Relaxed point defects in NScHf2 (R-3m)

Each is one defect in a periodic cell, named by the atoms that it adds and removes. Nearby atoms may have rearranged, and its site needn't be the most stable one. Unless it was free, the lattice is the bulk crystal's, which may come from another functional.

O in place of one N atom (Hf98N48OSc49), relaxed in r2SCAN:
196
Lattice="7.9783 2.7638 0 1.5957 8.2913 0 1.5957 0.9213 53.7806" pbc="T T T"
O 0 0 0
N 1.592 2.748 0.001
N 4.802 2.768 0.001
N 3.18 5.538 0.001
N 6.394 5.517 -0.001
N 4.772 8.287 -0.001
N 7.982 8.307 -0.001
Sc 1.626 0.94 1.324
Sc 3.191 3.685 1.299
Sc 6.351 3.702 1.324
Sc 1.596 6.413 1.324
Sc 7.972 6.44 1.299
Sc 4.782 6.458 1.299
Sc 6.393 9.212 1.299
N 3.179 1.839 2.578
N 1.599 4.618 2.579
N 4.795 4.597 2.578
N 7.979 4.599 2.573
N 3.184 7.373 2.573
N 6.382 7.37 2.587
N 7.984 10.138 2.573
Sc 1.595 2.764 3.899
Sc 4.786 2.763 3.899
Sc 3.192 5.527 3.9
Sc 6.382 5.531 3.897
Sc 4.79 8.289 3.897
Sc 7.975 8.289 3.897
Sc 9.574 11.055 3.89
N 1.596 0.923 5.18
N 3.191 3.685 5.175
N 6.381 3.684 5.18
N 1.597 6.448 5.18
N 4.786 6.448 5.176
N 7.979 6.448 5.176
N 6.383 9.213 5.176
Sc 3.19 1.842 6.466
Sc 1.595 4.607 6.466
Sc 4.788 4.606 6.466
Sc 7.978 4.605 6.464
Sc 3.19 7.37 6.464
Sc 6.382 7.37 6.468
Sc 7.979 10.134 6.464
N 1.596 2.763 7.795
N 4.787 2.764 7.795
N 3.191 5.527 7.795
N 6.382 5.527 7.794
N 4.787 8.291 7.794
N 7.978 8.291 7.794
N 9.574 11.055 7.795
Hf 1.595 0.921 9.083
Hf 3.191 3.685 9.083
Hf 6.383 3.685 9.083
Hf 1.596 6.449 9.083
Hf 4.787 6.449 9.083
Hf 7.978 6.448 9.083
Hf 6.383 9.212 9.083
Hf 3.191 1.842 11.639
Hf 1.596 4.606 11.639
Hf 4.787 4.606 11.639
Hf 7.978 4.606 11.638
Hf 3.191 7.369 11.639
Hf 6.383 7.369 11.639
Hf 7.978 10.133 11.639
Hf 1.596 0.92 14.178
Hf 3.192 3.684 14.178
Hf 6.383 3.684 14.178
Hf 4.787 6.448 14.178
Hf 7.979 6.448 14.178
Hf 6.383 9.212 14.178
Hf 9.574 9.212 14.178
Hf 3.192 1.841 16.705
Hf 1.596 4.605 16.705
Hf 4.787 4.605 16.705
Hf 7.978 4.605 16.705
Hf 3.192 7.369 16.705
Hf 6.383 7.369 16.705
Hf 7.979 10.133 16.705
Hf 1.596 0.92 19.231
Hf 3.192 3.684 19.231
Hf 6.383 3.684 19.231
Hf 4.787 6.448 19.231
Hf 7.979 6.448 19.231
Hf 6.383 9.212 19.231
Hf 9.574 9.211 19.231
Hf 3.192 1.841 21.769
Hf 1.596 4.605 21.769
Hf 4.788 4.605 21.769
Hf 7.979 4.605 21.769
Hf 3.192 7.369 21.769
Hf 6.383 7.369 21.769
Hf 7.979 10.133 21.769
Hf 1.596 0.921 24.25
Hf 3.191 3.684 24.25
Hf 6.383 3.685 24.251
Hf 4.787 6.448 24.25
Hf 7.978 6.448 24.25
Hf 6.383 9.212 24.25
Hf 9.574 9.212 24.25
Sc 3.191 1.843 26.89
Sc 1.596 4.606 26.89
Sc 4.787 4.606 26.89
Sc 7.978 4.606 26.891
Sc 3.191 7.37 26.89
Sc 6.383 7.37 26.89
Sc 7.978 10.134 26.89
Hf 1.596 2.764 29.53
Hf 4.787 2.764 29.53
Hf 3.191 5.528 29.53
Hf 6.382 5.528 29.53
Hf 4.787 8.292 29.53
Hf 7.978 8.292 29.53
Hf 9.574 11.056 29.53
Hf 3.191 1.843 32.012
Hf 4.786 4.607 32.012
Hf 7.978 4.607 32.012
Hf 3.191 7.371 32.012
Hf 6.382 7.371 32.012
Hf 9.573 7.371 32.012
Hf 7.978 10.135 32.012
Hf 1.595 2.765 34.55
Hf 4.787 2.765 34.55
Hf 3.191 5.529 34.55
Hf 6.382 5.529 34.55
Hf 4.786 8.292 34.55
Hf 7.978 8.292 34.55
Hf 9.574 11.056 34.55
Hf 3.191 1.843 37.075
Hf 4.787 4.607 37.075
Hf 7.978 4.607 37.075
Hf 3.191 7.371 37.075
Hf 6.382 7.371 37.075
Hf 9.574 7.371 37.075
Hf 7.978 10.135 37.075
Hf 1.595 2.765 39.602
Hf 4.787 2.765 39.603
Hf 3.191 5.528 39.603
Hf 6.382 5.528 39.602
Hf 4.787 8.292 39.603
Hf 7.978 8.292 39.603
Hf 9.574 11.056 39.603
Hf 3.191 1.843 42.142
Hf 4.787 4.607 42.142
Hf 7.978 4.607 42.142
Hf 3.191 7.371 42.142
Hf 6.383 7.371 42.142
Hf 9.574 7.37 42.142
Hf 7.978 10.134 42.142
Hf 4.787 2.764 44.697
Hf 3.191 5.528 44.697
Hf 6.383 5.528 44.697
Hf 9.574 5.528 44.698
Hf 4.787 8.292 44.698
Hf 7.978 8.292 44.698
Hf 9.574 11.055 44.698
N 1.596 0.922 45.986
N 3.191 3.686 45.987
N 6.382 3.685 45.987
N 4.787 6.449 45.987
N 7.978 6.449 45.986
N 6.383 9.213 45.986
N 9.574 9.213 45.986
Sc 3.19 1.842 47.316
Sc 4.787 4.606 47.312
Sc 7.979 4.606 47.316
Sc 3.192 7.371 47.316
Sc 6.382 7.371 47.314
Sc 9.574 7.369 47.314
Sc 7.979 10.135 47.314
N 4.787 2.763 48.604
N 3.191 5.528 48.604
N 6.384 5.528 48.604
N 9.573 5.528 48.601
N 4.788 8.292 48.601
N 7.978 8.291 48.606
N 9.574 11.054 48.601
Sc 1.596 0.921 49.891
Sc 3.195 3.687 49.884
Sc 6.379 3.687 49.884
Sc 4.787 6.445 49.884
Sc 7.978 6.449 49.881
Sc 6.383 9.213 49.881
Sc 9.574 9.212 49.881
N 3.185 1.838 51.208
N 4.787 4.606 51.193
N 7.985 4.603 51.208
N 3.191 7.378 51.208
N 6.374 7.379 51.202
N 9.571 7.359 51.202
N 7.99 10.137 51.202
Sc 4.776 2.764 52.481
Sc 3.197 5.537 52.481
Sc 6.388 5.518 52.481
Sc 9.573 5.563 52.457
Sc 4.818 8.274 52.457
Sc 7.978 8.291 52.481
Sc 9.543 11.037 52.457
